Relaxed surfaces of Sr4GePd3 (Amm2)

Miller indices refer to the conventional cell with roughly a = 9.1 Å, b = 4.4 Å, c = 11.2 Å. A slab's termination, or an adsorbate's site, needn't be the most stable one. Unless it was free, the lattice is the bulk crystal's, which may come from another functional.

A (001) slab with H added as an adsorbate (4 Ge, 1 H, 12 Pd and 16 Sr atoms), relaxed in RPBE with the first 16 atoms held:
33
Lattice="-9.2766 0 0 -4.6383 -9.1555 0 0 0 24.3418" pbc="T T F"
Sr -9.277 -6.822 6.477
Sr -4.638 -6.822 6.477
Sr -9.277 -2.334 6.477
Sr -4.638 -2.334 6.477
Pd -6.957 -4.578 7.334
Pd -2.319 -4.578 7.334
Ge -6.957 0 7.452
Ge -2.319 0 7.452
Pd -11.596 -6.953 8.71
Pd -6.957 -6.953 8.71
Pd -6.957 -2.203 8.71
Pd -2.319 -2.203 8.71
Sr -9.277 -4.578 9.606
Sr -4.638 -4.578 9.606
Sr -4.638 0 9.694
Sr 0 0 9.694
Sr -11.616 -6.832 12.162
Sr -6.937 -6.832 12.162
Sr -6.984 -2.338 12.159
Sr -2.292 -2.338 12.159
Pd -9.277 -4.55 12.914
Pd -4.638 -4.602 13.073
Ge -9.277 -0.103 13.094
Ge -4.638 -0.02 13.138
Pd -9.277 -6.957 14.325
Pd -4.638 -7.043 14.348
Pd -4.638 -2.191 14.352
Pd -9.277 -2.126 14.717
Sr -11.467 -4.527 15.343
Sr -7.086 -4.527 15.343
Sr -11.616 -9.135 15.395
Sr -6.938 -9.135 15.395
H -9.277 -3.139 16.113

A (001) slab with H added as an adsorbate (4 Ge, 1 H, 12 Pd and 16 Sr atoms), relaxed in RPBE with the first 16 atoms held:
33
Lattice="-9.2766 0 0 -4.6383 -9.1555 0 0 0 24.3418" pbc="T T F"
Sr -6.957 -4.578 6.532
Sr -2.319 -4.578 6.532
Sr -6.957 0 6.467
Sr -2.319 0 6.467
Pd -9.277 -6.955 7.486
Pd -4.638 -6.955 7.486
Pd -9.277 -2.201 7.486
Pd -4.638 -2.201 7.486
Ge -4.638 0 8.702
Ge 0 0 8.702
Pd -9.277 -4.578 8.885
Pd -4.638 -4.578 8.885
Sr -11.596 -6.833 9.694
Sr -6.957 -6.833 9.694
Sr -6.957 -2.322 9.694
Sr -2.319 -2.322 9.694
Sr -9.277 -9.15 12.167
Sr -4.637 -9.15 12.166
Sr -9.277 -4.571 12.224
Sr -4.636 -4.571 12.223
Pd -6.956 -6.947 13.087
Pd -11.595 -6.982 13.198
Pd -6.956 -2.23 13.208
Pd -2.319 -2.16 13.196
Ge -6.957 -9.115 14.411
Ge -6.957 -0.016 14.446
Pd -2.32 -4.578 14.486
Pd -6.957 -4.55 14.681
Sr -9.206 -6.792 15.401
Sr -4.707 -6.792 15.401
Sr -9.282 -2.327 15.401
Sr -4.631 -2.327 15.401
H -6.96 -5.395 16.161

A (001) slab with CO added as an adsorbate (1 C, 4 Ge, 1 O, 12 Pd and 16 Sr atoms), relaxed in RPBE with the first 16 atoms held:
34
Lattice="-9.2766 0 0 -4.6383 -9.1555 0 0 0 24.3418" pbc="T T F"
Sr -9.277 -6.822 6.477
Sr -4.638 -6.822 6.477
Sr -9.277 -2.334 6.477
Sr -4.638 -2.334 6.477
Pd -6.957 -4.578 7.334
Pd -2.319 -4.578 7.334
Ge -6.957 0 7.452
Ge -2.319 0 7.452
Pd -11.596 -6.953 8.71
Pd -6.957 -6.953 8.71
Pd -6.957 -2.203 8.71
Pd -2.319 -2.203 8.71
Sr -9.277 -4.578 9.606
Sr -4.638 -4.578 9.606
Sr -4.638 0 9.694
Sr 0 0 9.694
Sr -11.598 -6.828 12.158
Sr -6.955 -6.828 12.158
Sr -6.94 -2.308 12.151
Sr -2.337 -2.308 12.151
Pd -9.277 -4.656 12.999
Pd -4.638 -4.543 13.056
Ge -9.277 -0.009 13.072
Ge -9.277 -8.978 13.171
Pd -4.638 -6.976 14.336
Pd -9.277 -2.226 14.317
Pd -4.638 -2.093 14.333
Pd -9.277 -6.988 14.846
Sr -11.583 -4.579 15.333
Sr -6.97 -4.579 15.333
Sr -7.011 -0.052 15.392
Sr -2.266 -0.052 15.392
C -9.277 -6.687 16.728
O -9.277 -6.812 17.911

A (001) slab (4 Ge, 12 Pd and 16 Sr atoms), relaxed in RPBE with the first 16 atoms held:
32
Lattice="-9.2766 0 0 -4.6383 -9.1555 0 0 0 24.3418" pbc="T T F"
Sr -9.277 -6.822 6.477
Sr -4.638 -6.822 6.477
Sr -9.277 -2.334 6.477
Sr -4.638 -2.334 6.477
Pd -6.957 -4.578 7.334
Pd -2.319 -4.578 7.334
Ge -6.957 0 7.452
Ge -2.319 0 7.452
Pd -11.596 -6.953 8.71
Pd -6.957 -6.953 8.71
Pd -6.957 -2.203 8.71
Pd -2.319 -2.203 8.71
Sr -9.277 -4.578 9.606
Sr -4.638 -4.578 9.606
Sr -4.638 0 9.694
Sr 0 0 9.694
Sr -11.596 -6.811 12.162
Sr -6.957 -6.811 12.162
Sr -6.958 -2.345 12.158
Sr -2.319 -2.345 12.158
Pd -9.277 -4.58 13.048
Ge -9.277 -9.151 13.117
Pd -4.638 -4.574 13.051
Ge 0 0.001 13.123
Pd -9.277 -6.982 14.374
Pd -4.638 -6.979 14.373
Pd -9.277 -2.175 14.374
Pd -4.638 -2.172 14.372
Sr -6.959 -4.576 15.355
Sr -2.317 -4.576 15.355
Sr -6.956 0 15.382
Sr -2.321 0 15.382
